Relaxed point defects in Mg5Al9InTe20 (I-4)

Each is one defect in a periodic cell, named by the atoms that it adds and removes. Nearby atoms may have rearranged, and its site needn't be the most stable one. Unless it was free, the lattice is the bulk crystal's, which may come from another functional.

One Te vacancy (Al18In2Mg10Te39, charge +2), relaxed in r2SCAN+rVV10:
69
Lattice="0 0 11.9695 13.7602 0 0 0 13.7602 0" pbc="T T T"
Mg 13.733 0 0.015
Al 8.265 2.724 0.047
Al 5.261 11.589 0.496
Te 6.135 1.9 1.345
Te 10.429 3.501 1.313
Te 4.852 6.381 1.294
Te 8.908 7.477 1.307
Te 0.662 4.624 1.402
Te 13.116 9.105 1.415
Te 3.26 10.271 1.353
Te 7.648 11.879 1.352
Te 2.186 0.828 1.476
Te 11.532 12.884 1.479
Mg 5.521 4.153 2.916
Al 9.586 5.435 2.874
Al 4.161 8.319 2.931
Al 6.91 0.065 3.047
Mg 11.033 1.357 3.029
In 13.751 6.843 2.993
Mg 8.215 9.607 2.971
Al 1.467 2.707 3.095
Al 12.303 11.026 3.088
Mg 2.69 12.467 3.133
Te 7.725 4.67 4.483
Te 6.009 9.123 4.528
Te 11.514 6.233 4.57
Te 2.231 7.503 4.593
Te 8.82 0.796 4.67
Te 13.206 2.049 4.652
Te 3.397 3.537 4.665
Te 10.365 10.212 4.666
Te 0.514 11.722 4.688
Te 4.995 13.013 4.664
Mg 6.855 6.88 5.879
Al 9.651 12.413 5.904
Al 4.154 1.376 5.966
Al 12.382 4.142 6.001
Al 1.364 9.616 5.978
Te 2.061 0.563 7.331
Te 10.22 3.362 7.292
Te 0.734 4.982 7.33
Te 13.035 8.786 7.342
Te 3.539 10.386 7.301
Te 7.543 11.496 7.343
Te 11.705 13.193 7.333
Te 6.27 2.205 7.381
Te 4.77 5.936 7.432
Te 9.089 7.54 7.417
Al 8.958 9.706 8.634
Mg 3.607 7.996 8.674
Al 11.061 1.458 8.886
Mg 1.337 2.757 8.932
Mg 12.502 11.04 8.924
Al 2.665 12.3 8.894
In 6.982 0.007 8.991
Al 13.705 6.848 8.999
Al 5.447 4.087 9.102
Mg 9.666 5.416 9.101
Te 12.917 2.193 10.506
Te 4.652 13.17 10.5
Te 9.168 0.628 10.607
Te 0.867 11.544 10.555
Te 3.487 3.327 10.661
Te 7.436 4.804 10.653
Te 11.843 6.105 10.683
Te 1.841 7.613 10.689
Te 10.287 10.455 10.673
Al 2.751 5.485 11.96
Al 11.038 8.233 11.959

One Te vacancy (Al18In2Mg10Te39, charge +1, atomic moments summing to 0.4 μB), relaxed in r2SCAN+rVV10:
69
Lattice="0 0 11.9695 13.7602 0 0 0 13.7602 0" pbc="T T T"
Mg 0.003 0.005 0.026
Al 8.255 2.697 0.036
Al 11.023 8.236 0.006
Al 5.071 12.059 0.927
Te 10.423 3.486 1.298
Te 4.849 6.347 1.316
Te 8.894 7.471 1.318
Te 3.257 10.191 1.329
Te 7.652 11.833 1.328
Te 6.153 1.86 1.353
Te 0.66 4.62 1.394
Te 13.117 9.106 1.402
Te 2.199 0.82 1.501
Te 11.55 12.888 1.461
Mg 5.524 4.113 2.904
Al 9.588 5.425 2.862
Al 4.14 8.321 2.919
Mg 11.027 1.345 3.019
In 0.005 6.85 2.981
Mg 8.194 9.635 2.964
Al 6.945 13.735 3.018
Al 1.465 2.707 3.091
Al 12.314 11.032 3.076
Mg 2.755 12.375 3.075
Te 7.729 4.655 4.472
Te 6.003 9.093 4.53
Te 13.199 2.052 4.639
Te 11.519 6.232 4.554
Te 2.217 7.503 4.611
Te 8.827 0.788 4.666
Te 3.395 3.544 4.66
Te 10.376 10.213 4.654
Te 0.532 11.729 4.662
Te 5.013 13.013 4.684
Mg 6.857 6.863 5.872
Al 9.674 12.415 5.895
Al 4.159 1.38 5.959
Al 12.379 4.142 5.993
Al 1.353 9.628 5.976
Te 2.048 0.567 7.294
Te 10.232 3.363 7.306
Te 0.72 4.974 7.339
Te 3.528 10.399 7.287
Te 7.568 11.485 7.308
Te 11.726 13.188 7.337
Te 6.275 2.226 7.357
Te 9.097 7.513 7.407
Te 13.026 8.798 7.356
Te 4.772 5.961 7.452
Al 8.983 9.7 8.595
Mg 3.613 8.035 8.686
Al 11.055 1.441 8.895
Mg 1.344 2.738 8.924
Al 2.707 12.338 8.893
Al 13.705 6.854 9.002
Mg 12.516 11.05 8.954
In 6.926 13.747 8.959
Al 5.439 4.08 9.092
Mg 9.658 5.409 9.114
Te 12.922 2.184 10.501
Te 0.895 11.567 10.55
Te 4.662 13.161 10.474
Te 9.137 0.611 10.574
Te 3.483 3.326 10.661
Te 7.426 4.789 10.655
Te 11.837 6.116 10.685
Te 1.839 7.614 10.691
Te 10.278 10.443 10.663
Al 2.756 5.484 11.959

One Te vacancy (Al18In2Mg10Te39, charge -1, atomic moments summing to 0.5 μB), relaxed in r2SCAN+rVV10:
69
Lattice="0 0 11.9695 13.7602 0 0 0 13.7602 0" pbc="T T T"
Te 6.482 1.838 1.084
Te 10.483 3.451 1.222
Te 4.82 6.286 1.321
Te 3.33 10.241 1.343
Te 7.641 11.774 1.281
Te 0.645 4.643 1.408
Te 8.933 7.428 1.363
Te 13.076 9.118 1.434
Te 11.545 12.92 1.436
Te 2.197 0.851 1.473
Mg 5.625 3.975 2.738
Al 9.579 5.324 2.825
Al 4.152 8.299 2.903
Al 6.958 13.749 2.884
Mg 11.023 1.362 3.009
In 13.725 6.858 3.011
Mg 8.241 9.625 2.981
Mg 2.764 12.422 3.047
Al 1.453 2.707 3.104
Al 12.259 11.076 3.096
Te 7.696 4.624 4.439
Te 6.026 9.046 4.51
Te 8.801 0.754 4.607
Te 3.491 3.493 4.572
Te 11.473 6.157 4.569
Te 2.208 7.518 4.596
Te 5.036 13.04 4.564
Te 13.192 2.029 4.679
Te 10.348 10.324 4.74
Te 0.531 11.735 4.651
Mg 6.849 6.816 5.935
Al 4.223 1.36 5.967
Al 1.354 9.633 6.001
Al 12.33 4.097 6.065
Al 9.523 12.467 6.088
Te 2.1 0.559 7.307
Te 0.705 4.96 7.323
Te 12.995 8.814 7.313
Te 3.529 10.382 7.274
Te 6.264 2.179 7.441
Te 10.151 3.443 7.396
Te 4.661 6.03 7.444
Te 9.002 7.807 7.392
Te 7.438 11.735 7.563
Te 11.406 13.405 7.68
Mg 1.301 2.719 8.917
Mg 12.376 11.07 8.915
Al 2.763 12.312 8.898
Al 5.442 4.136 9.011
Mg 9.576 5.665 8.988
Al 13.74 6.897 8.964
Mg 4.108 8.229 8.996
Al 8.261 9.67 9.021
Al 10.634 1.664 9.351
In 7.269 0.25 9.476
Te 0.839 11.56 10.461
Te 12.906 2.186 10.553
Te 3.484 3.341 10.611
Te 7.492 4.713 10.591
Te 11.824 6.16 10.609
Te 1.891 7.617 10.622
Te 6.294 8.907 10.609
Te 10.242 10.393 10.616
Te 4.654 13.097 10.58
Al 8.635 2.45 11.433
Al 2.728 5.489 11.921
Al 10.997 8.259 11.945
Al 5.47 11.009 11.967
Mg 0.013 13.74 11.968

One Mg vacancy (Al18In2Mg9Te40, charge -1, atomic moments summing to 0.6 μB), relaxed in r2SCAN+rVV10:
69
Lattice="0 0 11.9695 13.7602 0 0 0 13.7602 0" pbc="T T T"
Al 8.248 2.748 0.011
Al 5.511 11.014 0.011
Te 6.127 1.908 1.312
Te 10.435 3.485 1.294
Te 3.357 10.262 1.342
Te 7.622 11.849 1.335
Te 0.679 4.656 1.384
Te 4.84 6.318 1.358
Te 8.964 7.453 1.377
Te 13.135 9.131 1.389
Te 11.656 12.966 1.399
Te 2.184 0.871 1.454
Mg 5.492 4.103 2.947
Al 9.644 5.414 2.908
Al 4.169 8.316 2.92
Al 6.856 0.005 2.98
Mg 11.021 1.338 3.019
In 0.011 6.872 2.973
Mg 8.226 9.646 2.958
Al 12.348 11.09 3.044
Mg 2.746 12.446 3.032
Al 1.453 2.731 3.085
Te 7.726 4.686 4.468
Te 6.045 9.063 4.525
Te 8.792 0.73 4.611
Te 13.193 2.043 4.637
Te 11.572 6.205 4.617
Te 2.229 7.49 4.607
Te 10.41 10.254 4.628
Te 4.954 13.047 4.645
Te 3.359 3.534 4.698
Te 0.575 11.711 4.663
Al 4.064 1.351 6.038
Mg 6.888 6.859 5.989
Al 1.394 9.602 6.008
Al 9.622 12.392 5.951
Al 12.377 4.088 6.075
Te 10.117 3.379 7.243
Te 13.071 8.696 7.326
Te 3.544 10.36 7.306
Te 11.693 13.198 7.337
Te 6.22 2.245 7.383
Te 9.089 7.735 7.445
Te 7.523 11.54 7.372
Te 2.048 0.684 7.48
Te 4.699 6.021 7.461
Te 0.588 4.505 7.77
Al 2.706 12.353 8.814
Al 11 1.498 8.853
Mg 12.448 10.966 8.901
In 6.859 0.02 8.976
Mg 9.636 5.525 9.012
Al 0.034 6.776 9.005
Mg 4.117 8.205 9.017
Al 8.333 9.607 9.05
Al 5.35 4.128 9.116
Te 12.936 2.402 10.289
Te 0.852 11.603 10.472
Te 9.119 0.646 10.568
Te 3.381 3.333 10.567
Te 7.441 4.82 10.603
Te 1.918 7.607 10.643
Te 6.326 8.92 10.617
Te 10.271 10.442 10.621
Te 4.64 13.09 10.566
Te 11.819 6.185 10.656
Mg 0.048 0.156 11.781
Al 2.804 5.454 11.894
Al 11.019 8.3 11.952

One Al vacancy (Al17In2Mg10Te40, charge -2, atomic moments summing to 0.6 μB), relaxed in r2SCAN+rVV10:
69
Lattice="0 0 11.9695 13.7602 0 0 0 13.7602 0" pbc="T T T"
Al 8.233 2.705 0.007
Mg 13.748 13.728 0.006
Te 10.406 3.496 1.296
Te 3.853 10.436 1.332
Te 6.153 1.884 1.365
Te 0.662 4.666 1.373
Te 4.824 6.351 1.373
Te 8.947 7.476 1.368
Te 13.143 9.125 1.378
Te 7.12 11.698 1.351
Te 11.514 12.902 1.449
Te 2.167 0.825 1.495
Mg 5.543 4.128 2.915
Al 9.599 5.434 2.886
Al 4.184 8.423 2.917
Mg 8.144 9.701 2.949
Mg 10.976 1.343 3.017
In 0.019 6.89 2.986
Mg 2.818 12.358 3.03
Al 6.873 13.674 3.002
Al 1.452 2.729 3.065
Al 12.297 11.041 3.057
Te 7.749 4.635 4.491
Te 8.795 0.712 4.642
Te 13.167 2.092 4.612
Te 3.373 3.581 4.635
Te 11.538 6.232 4.574
Te 2.237 7.556 4.582
Te 6.063 8.969 4.608
Te 10.368 10.224 4.629
Te 0.564 11.703 4.599
Te 4.947 13.087 4.715
Al 4.118 1.442 5.988
Al 12.376 4.152 6.033
Mg 6.917 6.784 6.041
Al 1.381 9.643 6.016
Al 9.622 12.369 5.97
Te 1.99 0.614 7.275
Te 10.225 3.379 7.343
Te 13.022 8.807 7.324
Te 3.509 10.406 7.311
Te 11.717 13.19 7.34
Te 6.239 2.257 7.38
Te 0.731 4.981 7.353
Te 9.165 7.68 7.381
Te 7.567 11.5 7.374
Te 4.669 6.017 7.463
Al 11.003 1.414 8.92
Al 2.773 12.41 8.888
Mg 1.353 2.747 8.957
Mg 9.627 5.557 9.045
Al 0.033 6.926 8.999
Mg 4.302 8.283 9.042
Al 8.273 9.471 9.049
Mg 12.435 11.009 8.979
In 6.735 13.694 8.978
Al 5.427 4.157 9.075
Te 12.9 2.167 10.503
Te 0.89 11.578 10.499
Te 9.044 0.602 10.554
Te 11.872 6.162 10.638
Te 1.98 7.661 10.612
Te 6.374 8.983 10.615
Te 10.241 10.39 10.608
Te 4.609 13.079 10.551
Te 3.503 3.342 10.683
Te 7.44 4.826 10.651
Al 2.775 5.541 11.932
Al 11.019 8.281 11.941

One In vacancy (Al18InMg10Te40, charge -2, atomic moments summing to 0.6 μB), relaxed in r2SCAN+rVV10:
69
Lattice="0 0 11.9695 13.7602 0 0 0 13.7602 0" pbc="T T T"
Al 8.256 2.753 0.036
Al 5.501 11.007 0.037
Mg 13.759 13.751 0.012
Al 2.675 5.478 0.093
Al 11.092 8.283 0.109
Te 6.134 1.912 1.339
Te 10.395 3.524 1.338
Te 4.847 6.333 1.335
Te 8.915 7.431 1.348
Te 3.359 10.25 1.336
Te 7.624 11.849 1.338
Te 2.191 0.844 1.47
Te 11.559 12.94 1.472
Te 0.651 4.848 1.623
Te 13.121 8.956 1.58
Mg 5.517 4.15 2.947
Al 6.881 0 2.992
Mg 11.026 1.372 3.034
Al 1.403 2.771 3.016
Al 9.653 5.476 2.991
Al 4.109 8.294 2.971
Mg 8.245 9.612 2.952
Al 12.344 10.986 2.984
Mg 2.73 12.404 3.034
Te 11.723 6.22 4.373
Te 2.088 7.496 4.402
Te 7.711 4.679 4.513
Te 6.045 9.075 4.511
Te 8.791 0.744 4.646
Te 3.366 3.52 4.649
Te 10.399 10.244 4.644
Te 0.546 11.715 4.627
Te 4.969 13.013 4.645
Te 13.206 2.028 4.651
Al 4.128 1.375 5.944
Al 12.343 4.204 5.888
Al 1.39 9.543 5.87
Al 9.635 12.382 5.946
Mg 6.875 6.877 5.967
Te 10.235 3.393 7.299
Te 0.691 4.965 7.306
Te 13.053 8.788 7.302
Te 3.505 10.355 7.279
Te 2.062 0.571 7.359
Te 6.216 2.235 7.383
Te 4.666 6.038 7.432
Te 9.082 7.723 7.428
Te 7.54 11.526 7.383
Te 11.697 13.189 7.368
Al 11.046 1.482 8.896
Mg 1.329 2.795 8.934
Mg 12.428 10.96 8.942
Al 2.702 12.274 8.883
In 6.879 0 8.977
Mg 9.674 5.55 9.017
Al 13.753 6.877 8.974
Mg 4.077 8.217 9.015
Al 5.39 4.169 9.064
Al 8.359 9.584 9.064
Te 12.92 2.203 10.525
Te 0.85 11.542 10.524
Te 9.112 0.655 10.578
Te 7.446 4.817 10.59
Te 1.906 7.576 10.642
Te 6.305 8.938 10.592
Te 4.641 13.095 10.565
Te 3.476 3.356 10.665
Te 11.848 6.178 10.65
Te 10.277 10.386 10.66

One interstitial Te atom (Al18In2Mg10Te41, charge -2), loosely relaxed in r2SCAN+rVV10:
71
Lattice="0 0 11.9695 13.7602 0 0 0 13.7602 0" pbc="T T T"
Te 3.31 10.202 1.233
Te 7.56 11.906 1.245
Te 10.192 3.484 1.274
Te 0.599 4.594 1.305
Te 4.793 6.217 1.296
Te 8.92 7.444 1.325
Te 13.099 9.04 1.347
Te 2.15 0.826 1.425
Te 6.07 1.94 1.481
Te 11.629 12.826 1.495
Al 4.092 8.255 2.783
Mg 10.858 1.308 2.931
Al 9.55 5.415 2.882
In 13.719 6.804 2.933
Mg 8.244 9.702 2.857
Mg 2.745 12.365 2.933
Al 1.355 2.673 3.014
Al 6.834 13.734 3.005
Mg 5.484 4.124 3.061
Al 12.313 10.938 3.086
Te 5.998 9.008 4.324
Te 13.08 2.013 4.533
Te 7.714 4.704 4.547
Te 2.211 7.435 4.509
Te 3.24 3.503 4.627
Te 11.502 6.195 4.562
Te 10.357 10.208 4.632
Te 0.602 11.597 4.575
Te 4.887 12.993 4.601
Te 8.747 0.648 4.659
Al 4.08 1.363 5.913
Mg 6.902 6.94 5.947
Al 12.335 4.078 5.957
Al 1.365 9.517 5.954
Al 9.461 12.307 6.102
Te 7.262 11.066 6.932
Te 1.975 0.502 7.226
Te 6.137 2.32 7.209
Te 0.709 4.936 7.233
Te 11.748 13.123 7.219
Te 10.241 3.248 7.308
Te 4.613 6.195 7.326
Te 13.004 8.704 7.261
Te 3.471 10.343 7.266
Te 9.118 7.591 7.45
Mg 1.507 2.739 8.789
Al 5.442 4.287 8.834
Mg 12.288 10.923 8.831
Al 2.57 12.244 8.838
Al 11.27 1.398 8.887
Al 13.727 6.802 8.929
Al 8.257 9.582 8.89
Mg 9.661 5.411 8.988
Mg 4.095 8.265 9.025
Te 8.248 12.901 9.029
In 6.413 1.159 9.916
Te 13.18 2.209 10.423
Te 0.682 11.449 10.407
Te 3.598 3.365 10.51
Te 7.403 4.931 10.514
Te 11.862 6.019 10.608
Te 1.875 7.554 10.583
Te 6.302 8.936 10.574
Te 10.212 10.276 10.577
Te 4.313 13.024 10.604
Te 9.738 0.755 10.917
Al 7.997 2.649 11.729
Al 2.719 5.432 11.876
Al 11.015 8.154 11.879
Al 5.45 11.044 11.88
Mg 13.755 13.693 11.892

One interstitial Te atom (Al18In2Mg10Te41, charge -1, atomic moments summing to 0.6 μB), loosely relaxed in r2SCAN+rVV10:
71
Lattice="0 0 11.9695 13.7602 0 0 0 13.7602 0" pbc="T T T"
Al 8.248 2.851 0
Te 7.569 11.877 1.223
Te 6.155 1.939 1.333
Te 0.59 4.601 1.337
Te 4.791 6.253 1.264
Te 8.913 7.413 1.309
Te 13.123 9.03 1.31
Te 3.317 10.205 1.262
Te 10.399 3.565 1.374
Te 11.62 12.839 1.444
Te 2.162 0.854 1.461
Al 4.098 8.258 2.808
Mg 8.224 9.666 2.825
Al 9.572 5.462 2.945
Al 6.86 13.731 2.945
Mg 10.928 1.285 2.961
Mg 5.472 4.123 2.952
In 13.709 6.822 2.95
Al 12.343 10.944 3.014
Mg 2.749 12.377 2.954
Al 1.37 2.697 3.056
Te 6.019 8.984 4.35
Te 7.686 4.639 4.502
Te 2.206 7.451 4.523
Te 10.394 10.143 4.547
Te 8.758 0.648 4.619
Te 13.108 2.015 4.584
Te 3.302 3.523 4.622
Te 11.51 6.229 4.617
Te 0.58 11.625 4.569
Te 4.931 13.024 4.577
Al 4.101 1.373 5.915
Mg 6.882 6.867 5.936
Al 9.524 12.24 5.92
Al 12.328 4.083 5.984
Al 1.363 9.547 5.95
Te 7.344 11.074 6.917
Te 1.991 0.52 7.228
Te 0.713 4.94 7.233
Te 3.495 10.366 7.241
Te 6.152 2.323 7.272
Te 10.204 3.252 7.294
Te 13.004 8.723 7.258
Te 11.657 13.108 7.264
Te 4.612 6.175 7.365
Te 9.109 7.551 7.417
Mg 1.441 2.74 8.799
Mg 12.28 10.909 8.849
Al 2.558 12.244 8.814
Al 11.166 1.405 8.906
Al 5.389 4.268 8.888
Al 13.728 6.816 8.917
Al 8.275 9.525 8.877
Mg 9.657 5.402 8.989
Mg 4.066 8.279 9.013
Te 8.125 12.863 9.024
In 6.316 1.029 9.882
Te 13.105 2.184 10.422
Te 0.683 11.461 10.403
Te 3.533 3.361 10.536
Te 7.403 4.88 10.533
Te 6.291 8.934 10.541
Te 11.863 6.019 10.59
Te 1.86 7.569 10.581
Te 10.195 10.255 10.58
Te 4.229 13.019 10.677
Te 9.563 0.836 10.936
Al 2.691 5.456 11.891
Al 11.018 8.139 11.88
Al 5.448 11.022 11.883
Mg 0.026 13.706 11.9

One interstitial Mg atom (Al18In2Mg11Te40, charge +2), relaxed in r2SCAN+rVV10:
71
Lattice="0 0 11.9695 13.7602 0 0 0 13.7602 0" pbc="T T T"
Al 8.225 2.765 0.02
Al 5.538 10.991 0.019
Te 6.125 1.912 1.34
Te 10.404 3.528 1.283
Te 4.853 6.333 1.349
Te 3.361 10.236 1.29
Te 7.633 11.851 1.34
Te 2.205 0.847 1.446
Te 0.649 4.673 1.365
Te 8.915 7.433 1.354
Te 13.109 9.09 1.37
Te 11.557 12.919 1.446
Mg 10.868 1.343 2.936
Mg 5.563 4.144 2.937
Al 9.578 5.422 2.909
Al 4.179 8.334 2.909
Mg 8.198 9.62 2.94
Mg 2.896 12.423 2.938
Al 6.88 0.002 2.974
Al 1.544 2.769 2.996
In -0.001 6.88 3.005
Al 12.216 10.997 2.998
Te 13.111 2.223 4.468
Te 7.734 4.662 4.535
Te 6.027 9.083 4.532
Te 0.652 11.538 4.468
Te 11.509 6.26 4.583
Te 2.249 7.496 4.587
Te 8.772 0.753 4.66
Te 3.383 3.562 4.667
Te 10.38 10.196 4.668
Te 4.992 13.008 4.663
Al 4.232 1.414 5.892
Al 9.532 12.346 5.888
Mg 0.003 0.001 5.982
Mg 6.885 6.876 5.983
Al 12.347 4.229 6.078
Al 1.413 9.529 6.079
Te 10.199 3.382 7.303
Te 0.752 4.991 7.308
Te 13.006 8.772 7.307
Te 3.562 10.38 7.298
Te 6.264 2.252 7.385
Te 4.672 6.028 7.433
Te 9.092 7.737 7.436
Te 7.501 11.514 7.386
Te 2.224 0.651 7.501
Te 11.538 13.111 7.498
In 6.878 0.001 8.968
Al 10.995 1.543 8.971
Mg 1.341 2.894 9.031
Mg 9.622 5.565 9.03
Al 13.758 6.881 8.996
Mg 4.145 8.2 9.027
Mg 12.419 10.869 9.031
Al 2.765 12.215 8.972
Al 5.425 4.183 9.059
Al 8.334 9.58 9.061
Te 12.918 2.201 10.522
Te 0.845 11.551 10.524
Te 9.089 0.646 10.601
Te 7.433 4.846 10.614
Te 11.852 6.124 10.633
Te 1.913 7.634 10.624
Te 6.33 8.906 10.62
Te 4.669 13.109 10.603
Te 3.526 3.361 10.683
Te 10.233 10.403 10.681
Al 2.768 5.54 11.949
Al 10.994 8.225 11.947
Mg 0.002 13.759 11.968

One interstitial Al atom (Al19In2Mg10Te40, charge +3), relaxed in r2SCAN+rVV10:
71
Lattice="0 0 11.9695 13.7602 0 0 0 13.7602 0" pbc="T T T"
Al 8.275 2.76 0.027
Al 5.506 11.019 0.03
Te 6.139 1.907 1.315
Te 10.438 3.517 1.304
Te 8.947 7.429 1.331
Te 3.328 10.264 1.3
Te 7.648 11.842 1.298
Te 2.198 0.88 1.431
Te 0.636 4.632 1.391
Te 4.838 6.326 1.355
Te 13.133 9.117 1.386
Te 11.55 12.904 1.463
Al 7.009 0.028 2.898
Mg 5.546 4.117 2.942
Al 9.624 5.424 2.908
Al 4.03 8.306 2.855
Mg 8.397 9.672 2.853
Mg 2.568 12.398 2.915
Mg 11.039 1.369 3.003
In 13.717 6.856 2.959
Al 1.422 2.71 3.081
Al 12.307 11.033 3.052
Te 6.122 8.943 4.434
Te 7.724 4.695 4.497
Te 4.881 13.129 4.502
Te 8.787 0.789 4.639
Te 3.388 3.517 4.638
Te 11.524 6.245 4.6
Te 2.224 7.475 4.597
Te 13.193 2.037 4.654
Te 10.406 10.205 4.685
Te 0.535 11.732 4.662
Al 9.703 12.434 5.839
Al 1.295 9.577 5.895
Al 5.507 10.998 5.925
Al 12.383 4.137 6.008
Al 4.099 1.467 6.078
Mg 6.946 6.751 6.143
Te 2.01 0.577 7.333
Te 10.204 3.389 7.284
Te 0.746 4.973 7.302
Te 13.048 8.791 7.339
Te 11.685 13.196 7.342
Te 6.261 2.267 7.363
Te 4.647 6.006 7.424
Te 9.142 7.73 7.448
Te 3.447 10.326 7.434
Te 7.611 11.602 7.461
Al 11.033 1.485 8.872
Mg 12.416 11.007 8.927
Mg 1.319 2.806 8.965
Mg 9.673 5.511 9.042
Al 0.01 6.851 8.977
Al 2.698 12.442 8.978
In 6.843 0.148 9.085
Al 5.421 4.176 9.085
Mg 4.171 8.058 9.139
Al 8.358 9.475 9.134
Te 12.891 2.194 10.5
Te 0.859 11.538 10.506
Te 9.137 0.643 10.587
Te 7.447 4.838 10.618
Te 11.874 6.128 10.643
Te 1.897 7.619 10.65
Te 10.258 10.431 10.647
Te 4.641 13.149 10.632
Te 3.505 3.342 10.662
Te 6.32 8.919 10.66
Al 11.037 8.249 11.928
Mg 13.744 0.002 11.955
Al 2.731 5.501 11.96

One interstitial Al atom (Al19In2Mg10Te40, charge +2, atomic moments summing to 0.6 μB), relaxed in r2SCAN+rVV10:
71
Lattice="0 0 11.9695 13.7602 0 0 0 13.7602 0" pbc="T T T"
Al 8.317 2.768 0.019
Al 5.462 11.032 0.017
Te 6.17 1.922 1.317
Te 10.452 3.549 1.327
Te 4.835 6.302 1.35
Te 8.946 7.445 1.323
Te 3.318 10.232 1.318
Te 7.617 11.836 1.292
Te 2.18 0.887 1.441
Te 0.627 4.634 1.379
Te 13.135 9.114 1.374
Te 11.557 12.896 1.462
Al 7.001 0.023 2.898
Al 9.632 5.455 2.913
Al 4.025 8.273 2.857
Mg 8.396 9.686 2.853
Mg 2.594 12.397 2.906
Mg 11.015 1.367 2.993
Mg 5.54 4.1 2.958
In 13.714 6.855 2.954
Al 12.328 11.032 3.05
Al 1.393 2.712 3.083
Te 6.118 8.919 4.415
Te 7.736 4.701 4.487
Te 4.885 13.131 4.512
Te 8.786 0.759 4.642
Te 3.36 3.514 4.629
Te 11.534 6.25 4.614
Te 2.213 7.464 4.604
Te 13.168 2.034 4.655
Te 10.429 10.187 4.67
Te 0.556 11.731 4.658
Al 9.685 12.391 5.849
Al 1.318 9.583 5.904
Al 5.534 10.976 5.909
Al 12.37 4.129 6.018
Al 4.117 1.496 6.098
Mg 6.94 6.737 6.148
Te 2.028 0.564 7.338
Te 6.257 2.388 7.277
Te 10.208 3.363 7.303
Te 0.744 4.971 7.293
Te 13.058 8.789 7.33
Te 11.662 13.201 7.344
Te 4.623 6.072 7.434
Te 9.153 7.674 7.449
Te 3.456 10.35 7.434
Te 7.624 11.524 7.411
Al 11.054 1.485 8.929
Mg 1.364 2.801 8.939
Mg 12.379 11.004 8.899
Al 5.422 4.196 9.036
Al 0.013 6.85 8.971
Al 2.689 12.443 9.031
In 6.844 0.191 9.127
Mg 9.673 5.478 9.054
Al 8.341 9.459 9.082
Mg 4.163 8.109 9.153
Te 12.963 2.217 10.491
Te 0.799 11.515 10.488
Te 3.528 3.344 10.642
Te 7.441 4.838 10.613
Te 11.876 6.137 10.641
Te 10.232 10.424 10.615
Te 9.254 0.674 10.689
Te 1.891 7.611 10.656
Te 6.321 8.928 10.663
Te 4.521 13.148 10.745
Al 2.732 5.483 11.949
Al 11.031 8.264 11.914
Mg 13.744 13.759 11.94

One interstitial In atom (Al18In3Mg10Te40, charge +3), relaxed in r2SCAN+rVV10:
71
Lattice="0 0 11.9695 13.7602 0 0 0 13.7602 0" pbc="T T T"
Al 2.732 5.52 0
Al 10.968 8.303 0.011
Mg 13.738 13.725 0.039
Al 8.283 2.714 0.051
Al 5.521 11.066 0.069
Te 6.151 1.888 1.342
Te 10.432 3.511 1.349
Te 4.835 6.339 1.329
Te 3.328 10.289 1.326
Te 0.603 4.656 1.367
Te 8.901 7.462 1.393
Te 13.092 9.165 1.403
Te 7.639 11.886 1.367
Te 2.202 0.862 1.47
Te 11.54 12.906 1.496
Mg 5.725 4.179 2.822
Al 4.285 8.394 2.839
Al 9.58 5.43 2.912
In 13.579 6.865 2.9
Al 6.914 0.017 3.035
Mg 10.965 1.33 3.049
Al 1.3 2.693 3.006
Mg 8.242 9.688 2.975
Al 12.262 11.056 3.126
Mg 2.757 12.434 3.062
Te 3.482 3.342 4.477
Te 2.115 7.745 4.452
Te 7.755 4.643 4.568
Te 11.476 6.272 4.643
Te 6.021 9.141 4.554
Te 0.555 11.725 4.647
Te 8.791 0.764 4.707
Te 13.189 2.009 4.685
Te 10.371 10.214 4.726
Te 4.977 13.024 4.664
Mg 7.055 6.959 5.84
Al 12.257 4.095 5.921
Al 9.623 12.396 5.994
Al 4.191 1.272 6.106
In 2.769 5.524 6.1
Al 1.315 9.751 6.158
Te 2.025 0.54 7.343
Te 12.962 8.794 7.344
Te 3.56 10.421 7.309
Te 11.723 13.206 7.346
Te 6.287 2.238 7.4
Te 10.209 3.388 7.365
Te 7.51 11.541 7.392
Te 9.086 7.745 7.512
Te 0.501 4.843 7.602
Te 4.966 6.188 7.667
Al 11.041 1.428 8.921
Al 2.726 12.312 8.948
Mg 12.388 11.038 8.984
In 6.904 13.736 9.033
Mg 1.361 2.543 9.125
Mg 9.638 5.555 9.066
Al 13.697 7.035 9.122
Al 8.329 9.645 9.087
Al 5.48 4.032 9.174
Mg 4.087 8.444 9.181
Te 0.853 11.541 10.531
Te 9.133 0.618 10.612
Te 12.863 2.19 10.585
Te 4.643 13.152 10.608
Te 3.502 3.339 10.713
Te 7.455 4.83 10.679
Te 11.828 6.159 10.714
Te 1.908 7.658 10.702
Te 6.342 8.966 10.689
Te 10.237 10.461 10.685
